Relaxed structures: amorphous Hf85Ti8Ta7 oxide

A learned potential made each cell by melting and quenching, and DFT then relaxed it at 0 K.

A cell of the glass, with its volume free (Hf28O67Ta2Ti3), relaxed in r2SCAN+rVV10:
100
Lattice="10.5829 0 0 0 10.5829 0 0 0 10.5829" pbc="T T T"
O 0.197 6.354 0.093
Ta 5.567 10.539 0.121
Ta 5.719 4.621 0.407
Hf 1.655 0.183 0.479
Hf 8.927 0.239 0.594
O 4.609 8.853 0.74
O 1.211 8.761 0.784
O 5.813 6.52 0.92
Ti 1.739 5.696 0.987
O 2.058 2.132 1.193
O 7.164 9.548 1.194
Hf 8.046 7.632 1.324
O 4.149 3.801 1.372
O 5.635 0.846 1.722
O 8.838 5.754 1.713
O 6.76 3.918 1.767
O 3.14 6.505 1.764
O 10.569 0.273 1.905
O 1.171 4.445 2.18
O 2.382 10.384 2.359
O 8.267 0.994 2.533
O 9.336 8.551 2.488
Hf 4.591 7.675 2.582
Hf 0.764 8.797 2.703
Hf 2.861 3.049 2.842
O 9.389 3.223 3.092
O 0.742 6.768 3.136
O 6.781 7.767 3.107
Hf 10.014 5.148 3.207
Hf 6.681 10.113 3.195
Hf 7.331 2.75 3.289
O 4.785 9.53 3.442
Hf 10.189 1.301 3.586
O 2.698 8.306 3.673
O 3.764 1.638 3.98
O 1.262 2.376 4.037
O 6.4 1.197 4.18
O 2.947 4.522 4.246
O 5.691 3.622 4.296
O 4.478 6.551 4.28
O 0.792 10.149 4.263
Hf 3.033 10.342 4.267
Hf 2.326 6.575 4.62
O 8.829 5.627 4.934
O 9.237 0.313 5.124
Hf 7.446 7.5 5.142
O 6.74 9.369 5.218
O 8.148 2.804 5.252
O 0.717 5.237 5.253
Hf 4.763 4.919 5.541
O 9.32 8.105 5.456
Hf 5.213 1.974 5.595
Hf 1.662 3.505 5.797
O 6.527 5.832 5.89
O 1.235 7.807 5.856
O 4.462 0.135 6.151
Hf 0.133 9.646 6.176
O 3.655 3.123 6.259
O 2.056 10.411 6.323
O 10.537 2.596 6.364
Hf 7.883 4.36 6.441
O 3.206 5.877 6.501
Hf 10.277 6.578 6.483
Ti 8.713 1.258 6.629
O 6.742 1.212 6.787
O 6.034 3.61 7.015
O 7.157 7.886 7.233
Hf 6.109 9.775 7.2
O 10.233 0.514 7.51
O 1.57 3.924 7.781
O 9.05 5.426 7.755
O 8.525 2.721 7.914
O 9.961 8.322 7.866
O 8.028 10.219 7.888
O 4.289 8.825 8.041
Hf 3.188 10.577 7.986
O 0.919 6.457 8.131
Hf 2.661 5.546 8.423
Hf 0.217 2.369 8.464
O 5.254 0.682 8.662
Hf 6.632 2.325 8.677
Ti 8.204 8.505 8.673
O 2.19 1.71 8.802
O 1.741 9.71 9.078
O 4.719 5.665 9.245
O 6.366 9.023 9.405
Hf 0.722 8.03 9.503
O 2.702 7.222 9.684
Hf 4.731 7.627 9.691
O 5.094 3.086 9.763
O 7.267 4.229 9.805
O 10.242 3.655 9.852
Hf 9.104 5.19 9.879
O 8.041 6.976 9.901
O 10.459 1.01 10.117
O 7.307 1.112 10.214
O 2.342 4.532 10.208
Hf 3.213 2.695 10.274
O 9.311 9.021 10.322
O 3.656 0.541 10.454

A cell of the glass, with its volume free (Hf28O65Ta2Ti2), relaxed in r2SCAN+rVV10:
97
Lattice="10.6745 0 0 0 10.6745 0 0 0 10.6745" pbc="T T T"
Hf 3.265 1.828 0.058
O 2.442 7.265 0.054
Ti 6.916 1.536 0.349
O 8.542 4.648 0.575
Ti 6.121 6.644 0.626
Hf 5.226 9.608 0.667
O 1.922 4.967 0.828
Hf 10.572 4.975 0.856
O 4.699 5.636 1.025
O 8.864 0.91 1.112
O 3.515 0.088 1.21
O 10.438 6.985 1.349
O 6.745 8.361 1.343
Hf 8.285 9.622 1.357
O 10.615 2.917 1.563
O 3.435 2.834 1.692
O 6.691 2.817 1.731
O 6.436 0.239 1.945
O 4.091 8.29 1.852
Hf 3.068 6.316 1.951
O 6.913 6.126 2.324
Hf 2.486 9.448 2.406
Hf 7.851 4.37 2.459
O 0.724 10.29 2.759
O 9.835 5.013 2.937
O 1.677 7.578 2.942
O 8.986 8.754 2.993
O 2.307 4.828 3.42
Hf 10.309 7.128 3.428
Hf 6.677 1.646 3.516
O 8.49 2.695 3.498
Hf 3.211 2.979 3.595
Hf 10.449 2.901 3.711
O 4.167 6.482 3.906
O 1.625 1.89 4.032
O 4.88 2.112 4.134
O 6.548 4.435 4.197
Hf 6.241 6.497 4.232
O 2.923 9.93 4.262
O 7.623 0.148 4.509
O 8.312 6.931 4.626
Hf 0.907 10.654 4.704
O 6.15 8.504 4.82
O 10.474 8.813 4.923
Hf 8.251 8.938 4.932
O 10.017 1.233 5.058
Hf 2.588 5.801 5.186
O 0.097 3.944 5.287
O 0.615 6.431 5.257
O 6.987 2.288 5.608
O 3.608 3.992 5.649
Hf 4.309 8.951 5.587
O 2.69 7.705 5.849
Hf 5.764 3.859 6.064
O 5.61 5.972 6.11
Ta 8.36 1.188 6.289
O 4.561 10.666 6.409
Hf 0.757 7.984 6.634
O 8.898 9.961 6.602
O 1.357 9.994 6.685
Hf 10.572 3.942 7.206
O 1.108 2.161 7.345
O 9.032 2.588 7.316
O 4.907 2.536 7.385
O 4.656 8.206 7.431
Hf 2.937 2.999 7.549
O 1.82 4.77 7.45
O 7.186 0.529 7.767
O 6.618 4.488 7.802
O 9.254 5.27 7.795
O 7.291 8.083 7.986
Hf 5.178 0.658 8.139
Hf 5.931 6.597 8.066
O 10.15 8.397 8.201
O 1.766 7.29 8.292
Hf 1.182 0.364 8.453
O 3.09 1.163 8.557
Hf 8.397 9.538 8.634
O 4.064 6.096 8.762
O 9.925 0.542 9.104
Hf 8.155 4.377 9.145
Hf 3.461 8.228 9.09
O 3.007 3.535 9.479
Hf 2.301 5.463 9.48
O 4.434 9.993 9.48
O 10.284 3.534 9.616
O 1.726 9.458 9.603
O 0.252 5.919 9.739
O 6.96 5.947 9.808
O 8.049 2.41 9.914
Hf 0.375 7.888 10.018
O 5.218 7.833 10.143
O 5.279 1.677 10.185
O 7.073 10.319 10.259
O 1.249 1.388 10.418
O 9.303 8.911 10.5
Ta 10.064 1.895 10.596

A cell of the glass, with its volume free (Hf27O68Ta4Ti2), relaxed in r2SCAN+rVV10:
101
Lattice="10.7262 0 0 0 10.7262 0 0 0 10.7262" pbc="T T T"
Hf 8.471 2.258 0.146
Hf 2.168 1.197 0.211
Hf 4.332 3.626 0.183
Ta 9.917 9.499 0.194
O 4.085 1.464 0.408
O 8.41 8.392 0.358
O 2.371 3.302 0.543
O 9.991 3.684 0.537
O 3.434 7.594 0.486
O 5.501 9.713 0.703
O 6.577 1.644 0.758
O 9.311 0.622 1.011
Hf 2.153 6.001 1.004
Ti 2.215 8.997 0.961
O 0.832 10.44 0.988
O 6.218 6.946 1.194
O 5.928 4.303 1.296
O 8.459 5.745 1.394
O 3.593 4.975 1.95
O 3.178 9.997 2.03
O 8.197 3.038 2.064
O 1.474 7.622 2.066
O 1.739 1.524 2.188
O 0.974 4.937 2.317
Hf 8.208 7.615 2.341
O 9.875 9.086 2.337
Hf 9.691 4.546 2.505
Hf 10.654 0.64 2.69
Hf 5.016 9.551 2.733
Hf 6.373 2.452 2.756
Hf 2.184 3.351 2.778
Hf 5.422 5.746 2.847
O 5.929 0.523 3.244
O 9.761 6.613 3.177
O 4.593 7.612 3.222
O 4.168 2.736 3.262
O 7.081 9.059 3.32
O 10.614 2.636 3.372
O 7.123 6.393 3.801
Hf 0.329 7.993 3.815
O 9.276 0.471 4.136
O 6.11 4.076 4.081
O 1.064 10.332 4.064
O 8.996 4.291 4.406
O 7.367 1.923 4.516
O 4.138 9.749 4.636
Hf 7.412 10.634 4.581
O 2.282 3.887 4.725
O 4.305 5.598 4.658
O 2.053 8.243 4.856
Hf 9.349 2.385 5.121
Hf 4.343 3.567 5.147
Hf 3.895 7.547 5.18
O 9.737 8.638 5.262
Hf 7.468 5.108 5.423
O 0.414 6.358 5.382
Ta 2.386 10.27 5.42
O 2.958 1.303 5.826
O 0.277 2.396 6.282
Hf 1.595 5.01 6.274
O 6.644 10.051 6.443
O 5.306 2.283 6.509
O 8.138 3.381 6.573
O 8.588 6.169 6.584
O 5.402 7.575 6.587
O 2.976 6.421 6.747
Ta 9.91 7.457 6.712
O 9.015 0.724 6.762
O 3.332 9.119 6.808
O 5.959 4.784 6.976
O 3.35 3.951 7.098
O 1.244 10.304 7.18
Ti 5.169 9.248 7.431
Hf 3.554 1.957 7.691
Hf 0.033 1.271 7.845
Hf 6.708 2.963 7.844
O 0.427 4.575 7.769
O 0.75 7.524 7.801
O 8.848 8.455 7.91
Hf 4.533 5.898 7.959
Hf 8.056 10.217 8.007
O 4.492 0.224 8.249
Hf 2.053 8.822 8.47
O 4.006 7.932 8.751
O 1.851 1.719 8.905
O 7.251 1.182 8.992
O 6.276 9.369 9.011
O 9.812 2.563 9.116
O 4.919 2.676 9.119
O 6.166 6.536 9.243
O 9.742 10.541 9.269
O 9.003 5.712 9.408
Ta 10.394 4.527 9.493
O 7.301 3.703 9.712
O 3.916 5.189 9.768
Hf 5.564 0.553 10.081
O 2.685 10.029 10.053
O 1.011 5.593 10.218
O 0.654 8.466 10.259
Hf 5.285 7.974 10.391
Hf 7.314 5.511 10.537
